Crystal record: CsKBa4As2Br4 (Imm2)

CsKBa4As2Br4 was derived from CsBa2AsBr2 (P-6m2; itself a randomly generated crystal) by replacing 50% of the Cs by K in an ordered pattern.

Method
We optimised the atoms and lattice with plane-wave PBE in our DFT code, keeping the symmetry. We then ran the hybrid HSE06@PBE (GPAW) on the result. For comparison we relaxed it with the machine-learned potential PET-OMat-S.

Computing times, on virtual CPUs of a shared Intel Xeon (Granite Rapids) server
Method | k-points | One run
PBE (our DFT code) | 5×5×5 | 2.4 min on 1 CPU
SCAN (VASP) | 5×5×5 | not given
HSE06@PBE (GPAW) | 3×3×3 | not given
PET-OMat-S | n/a | under 1 s on 1 CPU
One run is the wall time to compute the 12-atom cell from scratch, at fixed geometry with those k-points, plus any analysis of its bands, orbitals and charges, which differs between methods.

The formation energy's elemental references include the Br2 molecule.

Structure
The crystal is orthorhombic (Imm2). Its primitive cell in POSCAR format:
CsKBa4As2Br4
1.0
4.6804 0 0
0 -8.1342 0
-2.3402 4.0671 -12.8483
As Br K Cs Ba
2 4 1 1 4
Direct
0.9994 0.9974 0.9989
0.5006 0.4985 0.0011
0.1652 0.8489 0.3305
0.6614 0.3159 0.3228
0.3348 0.0184 0.6695
0.8386 0.4931 0.6772
0.75 0.0884 0.5
0.25 0.5851 0.5
0.5718 0.9029 0.1436
0.071 0.4004 0.142
0.9282 0.2593 0.8564
0.429 0.7584 0.858

Properties
Property | PBE | HSE06@PBE | PET-OMat-S
Band gap (eV) | 1.11 | 1.72 | n/a
Formation energy (eV/atom) | −1.642 | n/a | −1.646
Volume per atom (Å³) | 40.76 | n/a | 41.22
Bulk modulus (GPa) | 20 | n/a | 20
Harmonic-mean electron mass (m_e) | 0.292 | n/a | n/a
Shear modulus (GPa) | 10 | n/a | 10

In PBE the gap is direct in this ordered cell; the valence edge is mainly As p.

Stability
At 0 K, PBE finds no imaginary vibration at the zone centre.